Relaxed structures from a DFT study of an O vacancy holding one H in amorphous In-Ga-Zn oxide (In:Ga:Zn = 1:1:2)

They can include metastable forms and reference structures, such as a clean host or a free molecule. Learned potentials proposed many of the starting structures, and made any amorphous part.

A periodic cell (Ga18HIn18O89Zn36, charge +1), relaxed in r2SCAN:
162
Lattice="12.6079 0 0 0 12.6079 0 0 0 12.6079" pbc="T T T"
O 3.502 12.011 0.006
O 9.89 0.172 0.098
O 1.764 6.091 0.053
O 11.154 9.747 0.13
Zn 7.519 3.437 0.269
O 8.286 9.368 0.258
O 11.694 6.975 0.423
O 1.665 10.109 0.383
O 7.262 11.984 0.616
O 2.535 3.173 0.819
In 9.944 8.107 0.774
Zn 11.75 0.42 0.876
O 7.644 5.379 0.912
In 2.641 0.999 1.045
Ga 6.159 6.434 0.98
Zn 3.049 6.836 1.19
Ga 0.034 9.981 1.209
Zn 3.585 10.255 1.239
Ga 8.509 0.568 1.369
Ga 0.387 6.173 1.356
Zn 6.786 10 1.382
Ga 10.737 3.78 1.485
O 12.516 4.408 1.463
O 8.138 2.323 1.648
O 4.603 5.811 1.85
O 11.388 2.077 1.873
In 4.451 3.633 1.897
O 4.475 1.515 1.972
O 6.321 7.861 2.118
O 12.163 11.535 2.06
O 3.412 8.435 2.273
O 12.546 8.822 2.635
In 0.923 3.068 2.69
O 9.835 4.698 2.74
O 1.602 6.425 2.731
O 9.592 8.039 2.74
O 4.537 11.154 2.736
Zn 7.964 4.9 2.848
O 9.426 0.097 2.885
O 1.539 1.097 2.888
Ga 4.772 7.521 3.223
Ga 4.829 0.272 3.29
O 6.164 3.837 3.261
O 7.326 10.22 3.272
Zn 7.272 2.221 3.448
Zn 1.684 8.348 3.356
O 2.886 3.655 3.5
O 6.559 0.512 3.81
In 10.525 1.671 3.814
In 7.723 8.224 3.771
Ga 11.047 8.325 3.816
Ga 12.139 11.199 3.863
Zn 8.117 11.842 3.96
O 11.985 3.351 4.181
Zn 2.489 5.446 4.154
Zn 10.823 5.041 4.326
O 7.425 6.145 4.278
Zn 5.569 10.47 4.268
O 11.716 6.752 4.429
O 1.298 11.129 4.506
O 8.793 2.561 4.569
O 4.254 6.284 4.624
O 5.5 8.573 4.579
O 11.889 0.254 4.684
Ga 1.574 0.357 4.651
O 11.127 9.928 4.744
O 3.598 0.51 4.794
Zn 3.348 2.511 5.013
In 5.831 4.867 5.088
O 1.823 8.255 5.258
O 9.076 8.166 5.368
O 1.553 1.925 5.809
O 1.365 5.002 5.759
O 8.919 11.753 5.756
O 5.67 11.493 5.905
In 0.468 6.888 5.993
Zn 9.579 9.911 6.035
O 10.088 4.826 6.134
Zn 1.785 10.04 6.102
In 12.528 3.269 6.152
O 4.478 3.595 6.176
In 8.572 6.307 6.153
Zn 10.694 12.536 6.244
In 4.45 7.976 6.301
Ga 4.006 12.036 6.475
O 10.703 1.872 6.563
In 8.731 3.044 6.571
Zn 7.223 12.39 6.573
O 7.197 4.698 6.68
O 3.695 9.933 6.732
Zn 3.046 4.865 6.904
O 2.099 12.076 7.027
O 6.364 7.942 7.297
O 7.225 1.584 7.389
O 3.213 6.728 7.402
Zn 5.491 2.474 7.531
O 11.818 7.057 7.579
O 4.251 0.872 7.724
In 2.171 1.523 7.899
O 9.202 9.525 7.932
O 11.096 11.566 7.888
O 12.091 3.734 8.08
Zn 7.091 9.549 8.074
O 1.277 9.585 8.113
Zn 10.513 5.087 8.212
O 8.985 6.556 8.241
O 2.384 3.671 8.272
Zn 10.303 8.032 8.357
O 7.507 11.397 8.372
O 9.315 3.412 8.584
In 0.497 11.517 8.646
In 10.912 1.853 8.66
O 0.338 1.027 8.84
Zn 0.498 7.967 8.809
In 3.322 9.98 8.835
Ga 9.413 11.265 8.778
In 6.986 6.634 8.875
H 4.833 11.021 9.048
Zn 7.25 0.55 9.232
Zn 0.782 4.64 9.159
O 5.168 5.826 9.323
O 9.287 0.496 9.381
O 5.664 3.076 9.466
In 3.267 6.567 9.531
Zn 7.721 3.497 9.601
Zn 4.048 0.11 9.713
Zn 3.703 3.277 9.681
O 1.252 6.425 9.653
O 11.541 8.442 9.945
O 6.777 8.561 10.009
O 2.434 11.522 9.979
O 2.811 1.625 10.101
O 11.192 5.283 10.092
O 3.777 8.484 10.221
O 9.543 10.455 10.527
O 5.78 0.314 10.618
O 7.371 5.202 10.552
Zn 0.851 1.618 10.728
O 0 11.185 10.697
O 11.235 2.076 10.755
O 3.498 4.774 10.937
Zn 8.399 8.804 10.95
Ga 11.318 9.971 10.921
Ga 5.469 5.068 11.024
O 0.726 3.669 11.065
Zn 11.482 6.86 11.101
Zn 9.475 1.303 11.191
Zn 5.847 2.111 11.239
O 7.86 2.365 11.244
Ga 11.433 3.842 11.154
Ga 5.332 8.567 11.221
O 9.459 7.283 11.504
Ga 1.705 11.473 11.694
Zn 8.827 5.524 11.796
O 5.421 6.819 11.958
Ga 2.092 4.378 12.09
Zn 5.498 11.859 12.26
O 0.929 0.519 12.411
O 5.547 3.68 12.425
O 10.099 4.127 12.413
Zn 8.988 11.098 12.374
O 5.294 9.843 12.564

A periodic cell (Ga18HIn18O89Zn36, charge +1), relaxed in HSE06:
162
Lattice="12.6079 0 0 0 12.6079 0 0 0 12.6079" pbc="T T T"
O 3.505 12.03 0.022
O 9.888 0.187 0.095
O 1.764 6.081 0.058
O 11.185 9.735 0.126
Zn 7.484 3.421 0.273
O 8.317 9.38 0.274
O 11.683 6.951 0.436
O 1.674 10.128 0.395
O 7.267 11.979 0.601
O 2.551 3.173 0.802
In 9.97 8.123 0.783
Zn 11.75 0.42 0.892
O 7.622 5.365 0.916
In 2.638 1.018 1.037
Ga 6.138 6.418 0.988
Zn 3.046 6.82 1.21
Ga 0.047 9.993 1.217
Zn 3.59 10.262 1.249
Ga 8.502 0.566 1.357
Ga 0.39 6.158 1.35
Zn 6.805 10.009 1.374
Ga 10.745 3.782 1.479
O 12.522 4.397 1.487
O 8.104 2.306 1.643
O 4.59 5.776 1.833
O 11.373 2.079 1.877
In 4.438 3.624 1.899
O 4.455 1.519 1.987
O 6.311 7.833 2.133
O 12.16 11.53 2.075
O 3.414 8.424 2.288
O 12.552 8.812 2.616
In 0.909 3.066 2.713
O 9.824 4.662 2.739
O 1.593 6.421 2.728
O 9.594 8.053 2.739
Zn 7.958 4.898 2.845
O 4.514 11.156 2.76
O 9.407 0.097 2.87
O 1.532 1.104 2.876
Ga 4.774 7.531 3.242
Ga 4.822 0.271 3.289
O 6.152 3.82 3.26
O 7.313 10.202 3.271
Zn 1.682 8.334 3.36
Zn 7.268 2.206 3.454
O 2.861 3.65 3.492
O 6.548 0.496 3.808
In 10.505 1.668 3.795
In 7.725 8.214 3.763
Ga 11.07 8.33 3.784
Ga 12.12 11.217 3.881
Zn 8.114 11.829 3.95
Zn 2.494 5.448 4.148
O 11.979 3.338 4.194
Zn 10.801 5.024 4.327
O 7.419 6.14 4.272
Zn 5.563 10.464 4.278
O 11.679 6.746 4.412
O 1.269 11.16 4.544
Ga 1.603 0.365 4.627
O 8.792 2.53 4.58
O 4.264 6.278 4.606
O 5.505 8.566 4.598
O 11.83 0.261 4.676
O 11.118 9.917 4.726
O 3.593 0.521 4.79
Zn 3.34 2.52 5.015
In 5.827 4.861 5.065
O 1.736 8.258 5.259
O 9.01 8.16 5.389
O 1.356 5.006 5.749
O 1.546 1.902 5.811
O 8.906 11.735 5.751
O 5.647 11.501 5.914
In 0.421 6.865 5.965
Zn 9.575 9.893 6.027
O 10.058 4.836 6.131
Zn 1.79 10.022 6.116
In 12.529 3.24 6.151
O 4.478 3.605 6.155
In 8.539 6.3 6.16
In 4.509 7.977 6.336
Zn 10.67 12.542 6.251
Ga 4.008 12.065 6.494
O 10.698 1.874 6.584
In 8.731 3.043 6.567
O 7.192 4.669 6.639
Zn 7.22 12.38 6.579
O 3.694 9.885 6.739
Zn 3.038 4.868 6.893
O 2.147 12.066 7.074
O 6.394 7.935 7.328
O 7.23 1.581 7.391
O 3.283 6.715 7.39
Zn 5.506 2.496 7.518
O 11.827 7.072 7.569
O 4.249 0.914 7.716
In 2.172 1.524 7.904
O 9.227 9.529 7.939
O 11.108 11.574 7.892
O 12.095 3.734 8.06
Zn 7.133 9.541 8.095
O 1.275 9.607 8.135
Zn 10.503 5.073 8.205
O 8.971 6.55 8.241
O 2.379 3.664 8.251
Zn 10.306 8.017 8.353
O 7.531 11.395 8.375
O 9.311 3.409 8.575
In 10.915 1.861 8.659
In 0.5 11.524 8.661
O 0.343 1.025 8.833
Zn 0.494 7.973 8.806
In 3.317 10.001 8.826
Ga 9.434 11.267 8.781
In 7.001 6.655 8.92
H 4.83 11.036 8.995
Zn 0.78 4.651 9.149
Zn 7.265 0.544 9.226
O 5.19 5.846 9.342
O 9.302 0.497 9.383
O 5.66 3.098 9.456
In 3.295 6.583 9.509
Zn 7.727 3.517 9.609
O 1.296 6.434 9.607
Zn 4.046 0.129 9.705
Zn 3.694 3.295 9.663
O 11.542 8.436 9.953
O 6.796 8.565 10.036
O 2.45 11.523 9.999
O 2.809 1.639 10.089
O 11.229 5.289 10.075
O 3.803 8.496 10.191
O 9.566 10.458 10.532
O 5.78 0.314 10.609
O 7.375 5.209 10.568
Zn 0.856 1.627 10.724
O 11.238 2.096 10.734
O 0.017 11.176 10.698
O 3.501 4.787 10.923
Ga 11.337 9.966 10.922
Ga 5.468 5.071 11.03
Zn 8.416 8.813 10.978
O 0.732 3.676 11.066
Ga 11.444 3.854 11.143
Zn 11.462 6.86 11.111
Zn 9.486 1.318 11.185
Zn 5.854 2.121 11.204
O 7.862 2.371 11.238
Ga 5.331 8.566 11.223
O 9.459 7.283 11.536
Ga 1.719 11.483 11.704
Zn 8.817 5.529 11.835
O 5.424 6.824 11.965
Ga 2.106 4.381 12.08
Zn 5.495 11.855 12.244
O 0.934 0.524 12.412
O 5.535 3.677 12.412
O 10.125 4.14 12.408
Zn 8.998 11.111 12.363
O 5.299 9.843 12.562

A periodic cell (Ga18In18O90Zn36), relaxed in r2SCAN:
162
Lattice="12.6079 0 0 0 12.6079 0 0 0 12.6079" pbc="T T T"
O 5.286 9.778 0.019
O 3.501 11.878 0.019
O 9.9 0.15 0.124
O 1.721 6.171 0.055
O 11.126 9.675 0.157
Zn 7.53 3.444 0.318
O 8.274 9.36 0.323
O 1.632 10.013 0.396
O 11.583 6.854 0.481
In 2.782 1.154 0.614
O 7.264 11.948 0.644
O 2.527 3.301 0.832
In 9.887 8.058 0.828
Zn 11.787 0.388 0.905
O 7.677 5.382 0.946
Ga 6.165 6.407 0.976
Zn 3.047 6.807 1.215
Ga 0.009 9.916 1.228
Zn 3.563 10.223 1.264
Ga 8.492 0.553 1.373
Ga 0.368 6.195 1.402
Zn 6.761 9.985 1.446
Ga 10.772 3.788 1.464
O 12.54 4.41 1.461
O 4.587 1.518 1.701
O 8.155 2.314 1.676
O 11.385 2.069 1.835
In 4.478 3.638 1.871
O 4.61 5.817 1.874
O 6.341 7.824 2.144
O 12.142 11.464 2.072
O 3.407 8.408 2.305
O 1.593 1.071 2.612
In 0.981 3.034 2.619
O 12.568 8.65 2.56
O 4.591 11.118 2.702
O 9.855 4.647 2.757
O 1.623 6.363 2.761
O 9.596 8.012 2.813
O 9.421 0.082 2.874
Zn 7.988 4.899 2.877
Ga 4.863 0.29 3.076
Ga 4.788 7.505 3.24
O 6.162 3.825 3.282
O 7.299 10.204 3.332
Zn 1.7 8.287 3.378
Zn 7.262 2.208 3.465
O 2.937 3.637 3.479
O 6.571 0.474 3.697
In 10.481 1.706 3.754
In 7.707 8.224 3.834
Ga 11.118 8.302 3.8
Ga 12.134 11.269 3.89
Zn 8.117 11.829 3.949
O 12.023 3.339 4.131
Zn 2.507 5.387 4.189
Ga 1.855 0.366 4.323
Zn 10.866 5.016 4.329
O 7.44 6.126 4.312
Zn 5.517 10.506 4.33
O 3.701 0.655 4.512
O 11.723 6.734 4.492
O 1.32 11.214 4.484
O 11.756 0.28 4.646
O 8.764 2.55 4.6
O 5.468 8.575 4.605
O 4.27 6.254 4.651
O 11.18 9.909 4.707
Zn 3.492 2.514 4.964
In 5.855 4.837 5.119
O 1.728 8.287 5.273
O 8.991 8.182 5.466
O 1.592 1.838 5.653
O 8.913 11.742 5.744
O 1.392 4.924 5.795
In 0.506 6.829 6.048
Zn 9.62 9.906 6.021
O 5.648 11.506 5.98
In 12.533 3.168 6.1
O 10.11 4.796 6.139
Zn 1.822 10.094 6.072
O 4.508 3.569 6.236
In 8.614 6.273 6.172
Zn 10.637 12.572 6.202
In 4.443 7.866 6.325
O 10.703 1.907 6.548
In 8.738 3.015 6.61
Zn 7.257 12.355 6.616
O 7.225 4.674 6.697
O 3.626 9.722 6.816
Zn 3.038 4.745 6.983
Ga 4.224 11.689 7.109
O 2.253 11.914 7.163
O 3.139 6.63 7.405
O 6.232 8.068 7.435
O 7.201 1.555 7.457
In 2.214 1.421 7.641
O 11.819 6.886 7.62
Zn 5.495 2.488 7.672
O 9.885 9.719 7.891
O 4.23 0.928 7.961
O 11.162 12.075 8.034
O 12.158 3.633 8.054
Zn 10.604 5.034 8.174
O 8.976 6.598 8.25
O 1.121 9.531 8.152
Zn 6.403 9.805 8.345
O 2.455 3.467 8.355
Zn 10.338 7.986 8.38
O 7.62 11.308 8.357
In 10.971 1.696 8.642
O 9.378 3.36 8.598
In 0.52 11.53 8.708
O 4.831 10.978 8.793
Ga 9.485 11.277 8.819
O 0.606 1.056 8.918
In 6.998 6.744 8.907
Zn 0.456 7.849 8.859
In 3.104 9.786 8.927
Zn 0.825 4.525 9.14
Zn 7.23 0.42 9.29
O 5.202 5.851 9.287
O 9.214 0.471 9.475
In 3.282 6.485 9.541
O 5.63 3.153 9.621
O 1.267 6.308 9.645
Zn 7.816 3.474 9.651
Zn 4.021 0.063 9.919
Zn 3.63 3.074 9.866
O 11.554 8.323 10.029
O 2.425 11.46 10.042
O 11.157 5.235 10.08
O 6.716 8.617 10.092
O 3.709 8.395 10.325
O 7.407 5.203 10.511
O 9.542 10.411 10.563
O 5.832 0.282 10.698
O 11.265 2.01 10.718
O 12.582 11.101 10.715
Zn 0.92 1.612 10.776
O 3.038 1.593 10.933
O 3.492 4.762 10.923
Ga 5.506 4.953 10.919
Ga 11.303 9.876 10.944
Zn 8.357 8.819 11.006
O 0.726 3.654 11.077
Ga 11.421 3.78 11.108
Zn 9.486 1.294 11.23
Zn 11.402 6.767 11.167
Zn 5.873 2.072 11.331
O 7.886 2.385 11.302
Ga 5.283 8.503 11.301
O 9.396 7.272 11.539
Ga 1.668 11.396 11.746
Zn 8.824 5.485 11.793
O 5.444 6.747 11.948
Ga 2.064 4.464 12.078
Zn 5.505 11.787 12.299
O 0.892 0.446 12.396
O 10.112 4.089 12.393
Zn 9.025 11.067 12.425
O 5.578 3.707 12.453

A periodic cell (Ga18HIn18O89Zn36, net moment 1 μB), relaxed in r2SCAN:
162
Lattice="12.6079 0 0 0 12.6079 0 0 0 12.6079" pbc="T T T"
O 9.862 0.124 0.101
O 1.931 6.112 0.138
Zn 5.485 11.825 0.13
Zn 7.805 3.615 0.19
O 11.042 9.669 0.221
O 8.264 9.188 0.347
O 11.879 6.983 0.39
O 1.561 10.049 0.398
Zn 3.541 6.95 0.63
In 9.964 7.844 0.774
O 7.348 11.856 0.817
Zn 11.693 0.448 0.901
O 2.559 3.19 0.853
In 2.581 1.039 0.96
O 7.744 5.428 1.027
Ga 6.242 6.407 1.057
Zn 3.513 10.122 1.138
O 0.035 4.421 1.34
Ga 12.554 9.919 1.263
Ga 8.517 0.605 1.371
Ga 0.561 6.213 1.4
Zn 6.743 9.834 1.419
Ga 10.841 3.89 1.462
O 7.994 2.322 1.602
O 4.511 1.481 1.765
O 11.326 2.139 1.834
In 4.564 3.625 1.886
O 4.65 5.805 1.936
O 3.352 8.324 2.102
O 12.118 11.523 2.054
O 6.299 7.865 2.219
O 4.673 11.149 2.463
In 1.036 3.186 2.687
O 10.014 4.922 2.677
O 9.707 8.047 2.748
O 12.599 8.818 2.722
O 1.448 1.146 2.756
O 9.4 0.192 2.938
Zn 8.108 4.778 2.915
O 1.463 6.308 2.975
Ga 4.859 0.269 3.097
Ga 4.671 7.519 3.214
O 6.187 3.819 3.337
Zn 1.747 8.227 3.34
O 7.339 10.161 3.349
Zn 7.271 2.178 3.478
O 2.995 3.541 3.565
In 7.847 8.185 3.721
O 6.535 0.465 3.776
In 10.534 1.776 3.784
Ga 11.101 8.37 3.898
Ga 12.094 11.261 3.864
Zn 8.14 11.813 3.971
O 12.068 3.409 4.146
Zn 2.598 5.34 4.177
Zn 5.59 10.507 4.22
Zn 10.952 5.125 4.32
O 7.545 6.148 4.291
O 8.842 2.89 4.371
Ga 1.545 0.455 4.476
O 3.581 0.484 4.532
O 1.255 11.241 4.545
O 11.865 0.333 4.63
O 11.744 6.85 4.631
O 5.029 8.74 4.572
O 4.262 6.304 4.685
O 11.124 10 4.772
In 5.912 4.968 5.098
Zn 3.46 2.491 5.208
O 1.964 8.326 5.292
O 9.129 8.24 5.373
O 1.536 1.795 5.847
O 1.398 4.944 5.79
O 8.917 11.779 5.775
Zn 1.753 10.101 6.05
O 5.699 11.436 5.952
In 12.572 3.245 6.133
O 10.15 4.847 6.114
In 0.622 6.884 6.08
O 4.533 3.844 6.2
In 8.698 6.386 6.162
Zn 9.614 9.957 6.158
Ga 4.176 12.345 6.239
Zn 10.701 12.558 6.225
In 4.271 7.911 6.339
O 10.71 1.916 6.467
In 8.758 3.136 6.462
Zn 7.283 12.482 6.66
O 7.18 1.789 6.807
O 7.217 4.914 6.793
O 4.029 1.415 7.006
Zn 3.062 4.869 6.964
O 2.827 11.416 7.075
O 6.236 7.878 7.246
Zn 5.582 2.594 7.471
O 2.898 6.734 7.511
O 11.837 7.008 7.612
O 11.052 11.342 7.727
In 2.203 1.549 8
O 9.097 9.491 8.014
O 1.209 9.582 8.029
O 12.129 3.711 8.094
Zn 10.574 5.11 8.17
Zn 6.909 9.465 8.245
O 9.024 6.546 8.269
O 2.416 3.679 8.351
O 7.462 11.428 8.381
O 9.307 3.399 8.516
Zn 10.282 8.037 8.455
In 10.898 1.884 8.594
O 0.356 0.887 8.711
In 6.909 6.425 8.679
In 0.288 11.378 8.748
H 4.578 0.097 8.828
Zn 0.511 7.951 8.784
In 3.265 9.998 8.775
Ga 9.337 11.244 8.818
Zn 0.843 4.581 9.19
O 9.572 0.415 9.3
O 5.695 2.898 9.431
O 5.068 5.756 9.358
Zn 5.984 12.063 9.38
Zn 7.702 3.333 9.539
O 5.23 10.221 9.48
Zn 3.806 3.267 9.729
In 3.16 6.537 9.655
O 1.065 6.401 9.848
O 11.591 8.457 9.949
O 6.811 8.235 10.031
O 2.28 11.42 10.007
O 2.674 1.692 10.161
O 10.969 5.256 10.17
O 3.511 8.435 10.357
Zn 3.75 0.112 10.469
O 7.37 5.133 10.452
O 9.427 10.41 10.598
Zn 0.709 1.599 10.719
O 11.283 2.043 10.707
O 12.42 11.161 10.78
Ga 5.251 8.901 10.897
O 3.458 4.737 10.978
Zn 8.32 8.685 11.035
Ga 11.169 9.879 11.01
Zn 9.465 1.125 11.085
O 0.686 3.716 11.088
Ga 5.49 5.143 11.105
Zn 9.128 5.513 11.12
Zn 11.869 6.804 11.051
O 5.617 0.282 11.16
Ga 11.408 3.792 11.182
Zn 6.04 2.097 11.331
O 7.997 2.382 11.253
O 9.599 7.302 11.443
Ga 1.51 11.403 11.731
Ga 2.06 4.38 12.142
O 5.275 6.801 12.106
O 0.825 0.514 12.394
O 5.649 3.739 12.423
O 10.076 4.124 12.42
O 3.327 12.014 12.51
O 5.237 9.794 12.565
Zn 9.002 10.954 12.558

A periodic cell (Ga18HIn18O89Zn36, net moment 1 μB), relaxed in HSE06:
162
Lattice="12.6079 0 0 0 12.6079 0 0 0 12.6079" pbc="T T T"
O 9.852 0.135 0.092
Zn 5.475 11.833 0.099
Zn 7.739 3.589 0.203
O 1.931 6.091 0.151
O 11.091 9.668 0.206
O 11.881 6.958 0.39
O 8.293 9.211 0.36
O 1.587 10.077 0.409
Zn 3.536 6.927 0.664
O 2.562 3.186 0.846
In 10.007 7.885 0.766
O 7.335 11.861 0.799
Zn 11.689 0.441 0.902
In 2.574 1.05 0.968
O 7.713 5.409 1.022
Ga 6.22 6.392 1.081
Zn 3.527 10.121 1.164
Ga 12.582 9.938 1.262
Ga 8.508 0.599 1.364
O 0.029 4.403 1.372
Ga 0.559 6.189 1.401
Zn 6.757 9.846 1.417
Ga 10.835 3.873 1.462
O 7.987 2.308 1.606
O 4.488 1.488 1.793
O 11.312 2.127 1.837
In 4.546 3.616 1.901
O 4.641 5.776 1.953
O 3.36 8.312 2.123
O 12.121 11.522 2.063
O 6.288 7.85 2.24
O 4.658 11.148 2.493
In 1.025 3.182 2.709
O 9.988 4.872 2.681
O 9.717 8.036 2.732
O 12.606 8.809 2.694
O 1.449 1.154 2.762
O 9.39 0.175 2.919
Zn 8.085 4.788 2.9
O 1.453 6.304 2.975
Ga 4.856 0.265 3.103
Ga 4.673 7.53 3.249
O 6.175 3.803 3.343
Zn 1.744 8.217 3.343
O 7.331 10.136 3.352
Zn 7.275 2.169 3.483
O 2.97 3.549 3.562
In 7.867 8.168 3.694
O 6.533 0.454 3.764
In 10.522 1.757 3.767
Ga 11.124 8.369 3.857
Ga 12.078 11.271 3.873
Zn 8.135 11.8 3.957
O 12.06 3.394 4.158
Zn 2.604 5.354 4.178
Zn 5.59 10.497 4.236
Zn 10.912 5.098 4.324
O 7.529 6.144 4.281
O 8.852 2.833 4.396
Ga 1.57 0.451 4.474
O 3.58 0.485 4.54
O 11.822 0.33 4.63
O 11.7 6.835 4.601
O 4.974 8.754 4.607
O 1.23 11.256 4.561
O 4.277 6.305 4.695
O 11.112 9.982 4.745
In 5.907 4.956 5.089
Zn 3.447 2.492 5.204
O 1.884 8.317 5.292
O 9.068 8.227 5.379
O 1.525 1.791 5.843
O 1.385 4.955 5.789
O 8.916 11.765 5.764
In 0.568 6.87 6.033
O 5.697 11.46 5.95
In 12.565 3.229 6.133
O 10.11 4.856 6.116
Zn 9.59 9.938 6.134
Zn 1.749 10.088 6.053
O 4.522 3.841 6.18
In 8.652 6.382 6.168
Zn 10.688 12.559 6.234
Ga 4.173 12.35 6.253
In 4.317 7.919 6.393
O 10.719 1.915 6.496
In 8.756 3.129 6.464
Zn 7.293 12.48 6.655
O 7.186 1.787 6.814
O 7.206 4.895 6.77
O 4.01 1.42 7.007
Zn 3.055 4.88 6.952
O 2.833 11.403 7.064
O 6.277 7.868 7.268
Zn 5.581 2.595 7.45
O 2.964 6.73 7.525
O 11.856 7.034 7.594
O 11.071 11.362 7.744
In 2.199 1.576 7.997
O 9.126 9.497 8.011
O 1.213 9.608 8.05
O 12.13 3.716 8.081
Zn 10.539 5.086 8.176
O 2.412 3.689 8.339
O 9.012 6.546 8.262
Zn 6.94 9.471 8.255
Zn 10.293 8.027 8.442
O 7.489 11.428 8.379
O 9.306 3.392 8.511
In 10.903 1.886 8.596
O 0.376 0.889 8.708
In 6.923 6.452 8.725
H 4.588 0.094 8.781
Zn 0.518 7.962 8.776
In 3.273 10.009 8.762
Ga 9.364 11.247 8.813
In 0.302 11.392 8.752
Zn 0.841 4.598 9.178
O 9.591 0.416 9.304
O 5.693 2.915 9.41
O 5.093 5.775 9.386
Zn 6 12.065 9.363
Zn 7.704 3.361 9.543
O 5.231 10.234 9.477
Zn 3.804 3.292 9.714
In 3.184 6.551 9.652
O 1.096 6.414 9.832
O 11.593 8.448 9.953
O 2.303 11.422 10.011
O 2.683 1.707 10.141
O 6.814 8.26 10.056
O 10.979 5.261 10.168
O 3.524 8.445 10.345
Zn 3.754 0.127 10.444
O 7.383 5.146 10.473
O 9.452 10.41 10.594
Zn 0.721 1.606 10.717
O 11.295 2.057 10.691
O 12.452 11.148 10.772
Ga 5.247 8.936 10.889
O 3.46 4.75 10.969
Zn 11.885 6.803 11.046
Ga 11.192 9.88 10.999
O 5.616 0.286 11.131
Zn 9.472 1.15 11.078
O 0.694 3.724 11.087
Ga 5.495 5.152 11.124
Zn 8.332 8.686 11.056
O 7.992 2.393 11.247
Ga 11.422 3.799 11.172
Zn 9.139 5.504 11.187
Zn 6.04 2.102 11.279
O 9.595 7.301 11.469
Ga 1.538 11.415 11.73
Ga 2.076 4.374 12.134
O 5.267 6.785 12.135
O 0.834 0.515 12.39
O 5.631 3.726 12.411
O 10.102 4.116 12.415
Zn 8.99 10.976 12.525
O 3.336 12.048 12.519
O 5.241 9.804 12.566

A periodic cell (Ga18HIn18O89Zn36, charge -1), relaxed in r2SCAN:
162
Lattice="12.6079 0 0 0 12.6079 0 0 0 12.6079" pbc="T T T"
O 9.841 0.108 0.068
O 1.784 6.104 0.083
Zn 7.783 3.657 0.18
O 5.227 9.674 0.203
O 11.017 9.657 0.186
O 11.757 6.913 0.34
O 8.206 9.208 0.329
O 1.555 10.029 0.422
In 9.887 7.844 0.707
O 7.287 11.848 0.672
O 2.512 3.158 0.832
Zn 11.675 0.414 0.852
In 2.589 1 0.97
O 7.671 5.502 1.011
Ga 6.136 6.478 1.053
Zn 3.095 6.809 1.247
Ga 12.523 9.9 1.24
Zn 3.53 10.177 1.239
Ga 8.442 0.582 1.308
O 12.57 4.411 1.437
Ga 0.416 6.196 1.397
Ga 10.779 3.838 1.473
Zn 6.745 9.93 1.485
O 8.006 2.325 1.565
O 4.572 5.686 1.713
O 4.491 1.489 1.789
O 11.333 2.098 1.81
In 4.552 3.597 1.862
O 12.097 11.502 2.031
O 6.207 7.83 2.347
O 3.329 8.437 2.324
O 12.53 8.705 2.619
In 1.009 3.119 2.696
O 9.925 4.85 2.687
O 9.659 8.035 2.691
O 4.551 11.148 2.674
O 1.473 1.092 2.777
O 1.608 6.381 2.795
O 9.355 0.14 2.853
Zn 8.019 4.873 2.856
Ga 4.858 0.288 3.127
O 6.197 3.866 3.318
Zn 7.279 2.223 3.438
Ga 4.662 7.737 3.447
Zn 1.646 8.319 3.42
O 7.297 10.178 3.39
O 2.961 3.551 3.539
O 6.562 0.493 3.73
In 10.502 1.713 3.739
In 7.844 8.204 3.731
Ga 12.116 11.289 3.848
Ga 11.049 8.321 3.867
Zn 8.126 11.845 3.988
O 12.026 3.381 4.132
Zn 2.595 5.36 4.143
Zn 10.884 5.081 4.314
O 7.557 6.181 4.316
Zn 5.542 10.57 4.311
O 8.851 2.78 4.409
Ga 1.715 0.424 4.513
O 11.786 6.783 4.502
O 1.275 11.243 4.493
O 11.769 0.301 4.636
O 3.651 0.565 4.606
O 4.254 6.304 4.551
O 11.184 9.964 4.718
O 5.094 8.806 4.852
In 5.894 5.051 5.078
Zn 3.479 2.546 5.212
O 9.234 8.221 5.317
O 1.809 8.432 5.321
O 1.399 4.98 5.745
O 1.531 1.85 5.792
O 8.914 11.753 5.785
In 0.596 6.901 6.032
O 5.658 11.515 6
In 12.559 3.252 6.109
O 10.117 4.871 6.109
Zn 9.727 9.958 6.103
Zn 1.714 10.201 6.127
O 4.539 3.917 6.162
In 8.649 6.421 6.195
Zn 10.688 12.578 6.246
O 10.724 1.925 6.5
In 8.767 3.129 6.467
Ga 4.168 12.417 6.46
Zn 7.287 12.47 6.695
O 7.221 4.865 6.783
In 4.423 8.269 6.768
O 7.214 1.768 6.884
Zn 3.07 4.93 6.946
O 2.459 11.882 7.003
O 4.059 1.554 7.056
O 6.539 7.773 7.153
Zn 5.628 2.693 7.436
O 3 6.764 7.521
O 11.881 7.004 7.596
O 11.116 11.392 7.745
In 2.166 1.51 7.923
O 9.277 9.468 7.961
O 1.264 9.611 8.038
O 12.13 3.728 8.072
Zn 7.259 9.321 8.127
Zn 10.577 5.084 8.164
O 2.414 3.69 8.312
O 9.072 6.528 8.285
O 7.51 11.277 8.355
H 4.681 12.286 8.407
O 9.332 3.4 8.525
Zn 10.365 7.977 8.498
In 10.911 1.876 8.608
In 6.96 6.379 8.719
Zn 0.582 7.972 8.738
In 0.403 11.408 8.727
O 0.335 0.924 8.759
Ga 9.418 11.241 8.8
In 3.461 9.905 8.913
Zn 0.86 4.561 9.164
O 9.525 0.423 9.271
Zn 5.997 11.909 9.311
O 5.71 2.949 9.401
O 5.102 5.753 9.352
Zn 7.717 3.3 9.524
Zn 3.807 3.256 9.673
In 3.179 6.5 9.661
O 1.077 6.389 9.808
O 6.774 8.328 9.896
O 11.666 8.411 9.964
O 2.31 11.378 9.993
O 2.705 1.655 10.083
O 11 5.255 10.178
O 5.109 10.441 10.26
O 7.42 5.104 10.438
O 3.534 8.35 10.441
Zn 3.708 0.072 10.508
O 9.459 10.391 10.556
Zn 0.737 1.593 10.71
O 11.268 2.033 10.726
O 12.451 11.132 10.757
O 5.575 0.364 10.957
O 3.477 4.722 10.97
Zn 12.018 6.757 11.025
Zn 8.235 8.719 11.003
Ga 11.198 9.848 10.976
Zn 9.445 1.126 11.066
O 0.691 3.696 11.08
Ga 5.533 5.162 11.103
Zn 9.173 5.532 11.089
Ga 5.255 8.711 11.118
Ga 11.409 3.78 11.19
Zn 6.032 2.132 11.287
O 7.995 2.38 11.255
O 9.516 7.352 11.366
Ga 1.526 11.358 11.729
O 5.518 6.887 11.97
Ga 2.076 4.377 12.127
Zn 5.54 11.547 12.242
O 0.839 0.489 12.376
O 5.673 3.736 12.384
O 10.066 4.126 12.418
Zn 9.014 10.939 12.517
O 3.332 11.973 12.514
